Relaxed structures: R-3m KNdTe2(0001) on Fd-3m Si(100)

8 cells of KNdTe2(0001) on 10 of Si(100), with [1-100] along [011]; the film is strained by +4.5% and −3.5% in the plane and −0.2% along its normal. The learned potential PET-MAD placed the film on the substrate, for up to three pairs of terminations. DFT then relaxed up to 6 Å on each side of the interface, with the rest of the substrate held and the rest of the film rigid, and the same atoms of each slab alone.

The interface (20 H, 24 K, 24 Nd, 170 Si and 48 Te atoms), relaxed in r2SCAN+rVV10:
286
Lattice="7.6806 0 0 0 19.2015 0 0 0 60.48" pbc="T T F"
H 1.923 1.659 6.526
H 5.763 1.659 6.526
H 1.923 5.5 6.526
H 5.763 5.5 6.526
H 1.923 9.34 6.526
H 5.763 9.34 6.526
H 1.923 13.18 6.526
H 5.763 13.18 6.526
H 1.923 17.021 6.526
H 5.763 17.021 6.526
H 1.915 3.691 7.676
H 5.755 3.691 7.676
H 1.915 7.531 7.676
H 5.755 7.531 7.676
H 1.915 11.371 7.676
H 5.755 11.371 7.676
H 1.915 15.211 7.676
H 5.755 15.211 7.676
H 1.915 19.052 7.676
H 5.755 19.052 7.676
Si 1.92 2.223 7.899
Si 5.76 2.223 7.899
Si 1.92 6.063 7.899
Si 5.76 6.063 7.899
Si 1.92 9.904 7.899
Si 5.76 9.904 7.899
Si 1.92 13.744 7.899
Si 5.76 13.744 7.899
Si 1.92 17.584 7.899
Si 5.76 17.584 7.899
Si 3.839 1.895 9.191
Si 7.679 1.895 9.191
Si 3.839 5.736 9.191
Si 7.679 5.736 9.191
Si 3.839 9.576 9.191
Si 7.679 9.576 9.191
Si 3.839 13.416 9.191
Si 7.679 13.416 9.191
Si 3.839 17.257 9.191
Si 7.679 17.257 9.191
Si 0 3.818 10.547
Si 3.841 3.818 10.547
Si 0 7.658 10.547
Si 3.841 7.658 10.547
Si 0 11.498 10.547
Si 3.841 11.498 10.547
Si 0 15.339 10.547
Si 3.841 15.339 10.547
Si 0 19.179 10.547
Si 3.841 19.179 10.547
Si 1.92 0.002 11.903
Si 5.76 0.002 11.903
Si 1.92 3.842 11.903
Si 5.76 3.842 11.903
Si 1.92 7.683 11.903
Si 5.76 7.683 11.903
Si 1.92 11.523 11.903
Si 5.76 11.523 11.903
Si 1.92 15.363 11.903
Si 5.76 15.363 11.903
Si 1.92 1.92 13.258
Si 5.76 1.92 13.258
Si 1.92 5.76 13.258
Si 5.76 5.76 13.258
Si 1.92 9.601 13.258
Si 5.76 9.601 13.258
Si 1.92 13.441 13.258
Si 5.76 13.441 13.258
Si 1.92 17.281 13.258
Si 5.76 17.281 13.258
Si 0 1.92 14.615
Si 3.84 1.92 14.615
Si 0 5.76 14.615
Si 3.84 5.76 14.615
Si 0 9.601 14.615
Si 3.84 9.601 14.615
Si 0 13.441 14.615
Si 3.84 13.441 14.615
Si 0 17.281 14.615
Si 3.84 17.281 14.615
Si 0 0 15.973
Si 3.84 0 15.973
Si 0 3.84 15.973
Si 3.84 3.84 15.973
Si 0 7.681 15.973
Si 3.84 7.681 15.973
Si 0 11.521 15.973
Si 3.84 11.521 15.973
Si 0 15.361 15.973
Si 3.84 15.361 15.973
Si 1.92 0 17.331
Si 5.76 0 17.331
Si 1.92 3.84 17.331
Si 5.76 3.84 17.331
Si 1.92 7.681 17.331
Si 5.76 7.681 17.331
Si 1.92 11.521 17.331
Si 5.76 11.521 17.331
Si 1.92 15.361 17.331
Si 5.76 15.361 17.331
Si 1.92 1.92 18.689
Si 5.76 1.92 18.689
Si 1.92 5.76 18.689
Si 5.76 5.76 18.689
Si 1.92 9.601 18.689
Si 5.76 9.601 18.689
Si 1.92 13.441 18.689
Si 5.76 13.441 18.689
Si 1.92 17.281 18.689
Si 5.76 17.281 18.689
Si 0 1.92 20.046
Si 3.84 1.92 20.046
Si 0 5.76 20.046
Si 3.84 5.76 20.046
Si 0 9.601 20.046
Si 3.84 9.601 20.046
Si 0 13.441 20.046
Si 3.84 13.441 20.046
Si 0 17.281 20.046
Si 3.84 17.281 20.046
Si 0 0 21.404
Si 3.84 0 21.404
Si 0 3.84 21.404
Si 3.84 3.84 21.404
Si 0 7.681 21.404
Si 3.84 7.681 21.404
Si 0 11.521 21.404
Si 3.84 11.521 21.404
Si 0 15.361 21.404
Si 3.84 15.361 21.404
Si 1.92 0 22.762
Si 5.76 0 22.762
Si 1.92 3.84 22.762
Si 5.76 3.84 22.762
Si 1.92 7.681 22.762
Si 5.76 7.681 22.762
Si 1.92 11.521 22.762
Si 5.76 11.521 22.762
Si 1.92 15.361 22.762
Si 5.76 15.361 22.762
Si 1.92 1.92 24.12
Si 5.76 1.92 24.12
Si 1.92 5.76 24.12
Si 5.76 5.76 24.12
Si 1.92 9.601 24.12
Si 5.76 9.601 24.12
Si 1.92 13.441 24.12
Si 5.76 13.441 24.12
Si 1.92 17.281 24.12
Si 5.76 17.281 24.12
Si 3.835 1.903 25.411
Si 3.845 5.77 25.417
Si 3.862 9.599 25.42
Si 3.845 13.432 25.417
Si 3.835 17.298 25.409
Si 7.662 9.599 25.548
Si 7.679 1.898 25.563
Si 7.672 5.748 25.552
Si 7.673 13.452 25.552
Si 7.68 17.301 25.562
Si 3.828 -0.001 26.745
Si 3.827 3.834 26.689
Si 3.871 7.683 26.745
Si 3.869 11.516 26.741
Si 3.827 15.368 26.689
Si 7.661 3.822 26.96
Si 7.664 7.675 26.956
Si 7.664 11.524 26.954
Si 7.661 15.379 26.961
Si 7.647 19.199 27.023
Si 2.026 7.696 28.147
Si 2.026 11.501 28.146
Si 5.598 3.735 28.182
Si 2.044 3.856 28.178
Si 2.045 15.347 28.181
Si 5.597 15.469 28.182
Si 2.053 -0.002 28.288
Si 5.667 7.644 28.299
Si 5.664 11.555 28.294
Si 5.564 19.197 28.263
Si 4.866 5.673 29.344
Si 4.868 13.527 29.337
Si 2.564 5.806 29.397
Si 2.608 9.598 29.38
Si 4.883 9.6 29.416
Si 2.567 13.393 29.39
Si 2.748 1.987 29.468
Si 2.751 17.215 29.476
Si 5.153 1.931 29.635
Si 5.16 17.267 29.647
K 7.662 4.608 30.473
K 0.002 9.625 30.458
K 7.662 14.606 30.475
K 7.653 0.011 30.565
Te 1.632 2.352 32.139
Te 1.638 16.871 32.132
Te 5.074 4.942 32.236
Te 5.093 9.612 32.201
Te 5.073 14.282 32.245
Te 1.331 7.177 32.34
Te 1.336 12.053 32.343
Te 5.098 0.018 32.487
Nd 6.366 2.435 33.948
Nd 6.357 16.788 33.935
Nd 6.411 7.213 34.038
Nd 2.486 9.612 33.985
Nd 6.412 12.015 34.04
Nd 2.585 0.013 34.132
Nd 2.563 4.867 34.068
Nd 2.566 14.358 34.074
Te 7.609 0.013 35.772
Te 3.768 2.413 35.772
Te 7.609 4.813 35.772
Te 3.768 7.213 35.772
Te 7.609 9.613 35.772
Te 3.768 12.013 35.772
Te 7.609 14.414 35.772
Te 3.768 16.814 35.772
K 5.083 0.013 38.054
K 1.243 2.413 38.054
K 5.083 4.813 38.054
K 1.243 7.213 38.054
K 5.083 9.613 38.054
K 1.243 12.014 38.054
K 5.083 14.414 38.054
K 1.243 16.814 38.054
Te 2.559 0.013 40.336
Te 6.4 2.413 40.336
Te 2.559 4.813 40.336
Te 6.4 7.213 40.336
Te 2.559 9.613 40.336
Te 6.4 12.014 40.336
Te 2.559 14.414 40.336
Te 6.4 16.814 40.336
Nd 7.644 0.013 42.102
Nd 3.804 2.414 42.102
Nd 7.644 4.814 42.102
Nd 3.804 7.214 42.102
Nd 7.644 9.614 42.102
Nd 3.804 12.014 42.102
Nd 7.644 14.415 42.102
Nd 3.804 16.815 42.102
Te 5.048 0.013 43.868
Te 1.208 2.413 43.868
Te 5.048 4.813 43.868
Te 1.208 7.213 43.868
Te 5.048 9.613 43.868
Te 1.208 12.013 43.868
Te 5.048 14.414 43.868
Te 1.208 16.814 43.868
K 2.523 0.013 46.149
K 6.363 2.413 46.149
K 2.523 4.813 46.149
K 6.363 7.213 46.149
K 2.523 9.613 46.149
K 6.363 12.014 46.149
K 2.523 14.414 46.149
K 6.363 16.814 46.149
Te -0.001 0.013 48.432
Te 3.84 2.413 48.432
Te -0.001 4.813 48.432
Te 3.84 7.213 48.432
Te -0.001 9.613 48.432
Te 3.84 12.014 48.432
Te -0.001 14.414 48.432
Te 3.84 16.814 48.432
Nd 5.045 0.009 50.23
Nd 1.24 2.41 50.248
Nd 5.045 4.81 50.23
Nd 1.24 7.21 50.248
Nd 5.045 9.61 50.23
Nd 1.24 12.011 50.248
Nd 5.045 14.41 50.23
Nd 1.24 16.811 50.248
Te 2.487 0.011 52.048
Te 2.487 4.811 52.048
Te 2.487 9.612 52.048
Te 2.487 14.412 52.048
Te 6.262 2.41 52.06
Te 6.262 7.211 52.06
Te 6.262 12.011 52.06
Te 6.262 16.811 52.06
K 7.495 0.008 53.989
K 7.495 4.808 53.989
K 7.495 9.609 53.989
K 7.495 14.409 53.989

The strained slab of R-3m KNdTe2(0001) alone (24 K, 24 Nd and 48 Te atoms), relaxed in r2SCAN+rVV10:
96
Lattice="7.6806 0 0 0 19.2015 0 0 0 38.4" pbc="T T F"
K 0.122 0.013 7.449
K 0.122 4.814 7.449
K 0.122 9.614 7.449
K 0.122 14.415 7.449
Te 5.112 0.013 9.339
Te 1.359 2.413 9.348
Te 5.112 4.814 9.339
Te 1.359 7.214 9.348
Te 5.112 9.614 9.339
Te 1.359 12.014 9.348
Te 5.112 14.414 9.339
Te 1.359 16.814 9.348
Nd 2.558 0.013 11.14
Nd 6.357 2.413 11.081
Nd 2.558 4.813 11.14
Nd 6.357 7.213 11.081
Nd 2.558 9.614 11.14
Nd 6.357 12.014 11.081
Nd 2.558 14.414 11.14
Nd 6.357 16.814 11.081
Te 7.598 0.013 12.868
Te 3.758 2.413 12.868
Te 7.598 4.814 12.868
Te 3.758 7.214 12.868
Te 7.598 9.614 12.868
Te 3.758 12.014 12.868
Te 7.598 14.414 12.868
Te 3.758 16.814 12.868
K 5.073 0.013 15.15
K 1.232 2.413 15.15
K 5.073 4.814 15.15
K 1.232 7.214 15.15
K 5.073 9.614 15.15
K 1.232 12.014 15.15
K 5.073 14.414 15.15
K 1.232 16.814 15.15
Te 2.549 0.013 17.433
Te 6.389 2.413 17.433
Te 2.549 4.814 17.433
Te 6.389 7.214 17.433
Te 2.549 9.614 17.433
Te 6.389 12.014 17.433
Te 2.549 14.414 17.433
Te 6.389 16.815 17.433
Nd 7.633 0.014 19.198
Nd 3.793 2.414 19.198
Nd 7.633 4.814 19.198
Nd 3.793 7.215 19.198
Nd 7.633 9.615 19.198
Nd 3.793 12.015 19.198
Nd 7.633 14.415 19.198
Nd 3.793 16.815 19.198
Te 5.038 0.013 20.964
Te 1.198 2.413 20.964
Te 5.038 4.814 20.964
Te 1.198 7.214 20.964
Te 5.038 9.614 20.964
Te 1.198 12.014 20.964
Te 5.038 14.414 20.964
Te 1.198 16.814 20.964
K 2.512 0.013 23.245
K 6.353 2.413 23.245
K 2.512 4.814 23.245
K 6.353 7.214 23.245
K 2.512 9.614 23.245
K 6.353 12.014 23.245
K 2.512 14.414 23.245
K 6.353 16.814 23.245
Te 7.669 0.013 25.528
Te 3.829 2.413 25.528
Te 7.669 4.814 25.528
Te 3.829 7.214 25.528
Te 7.669 9.614 25.528
Te 3.829 12.014 25.528
Te 7.669 14.414 25.528
Te 3.829 16.815 25.528
Nd 5.035 0.01 27.327
Nd 1.229 2.411 27.344
Nd 5.035 4.81 27.327
Nd 1.229 7.211 27.344
Nd 5.035 9.611 27.327
Nd 1.229 12.011 27.344
Nd 5.035 14.411 27.327
Nd 1.229 16.812 27.344
Te 2.477 0.012 29.144
Te 2.477 4.812 29.144
Te 2.477 9.613 29.144
Te 2.477 14.413 29.144
Te 6.251 2.411 29.156
Te 6.251 7.211 29.156
Te 6.251 12.012 29.156
Te 6.251 16.812 29.156
K 7.484 0.009 31.085
K 7.484 4.809 31.085
K 7.484 9.609 31.085
K 7.484 14.41 31.085
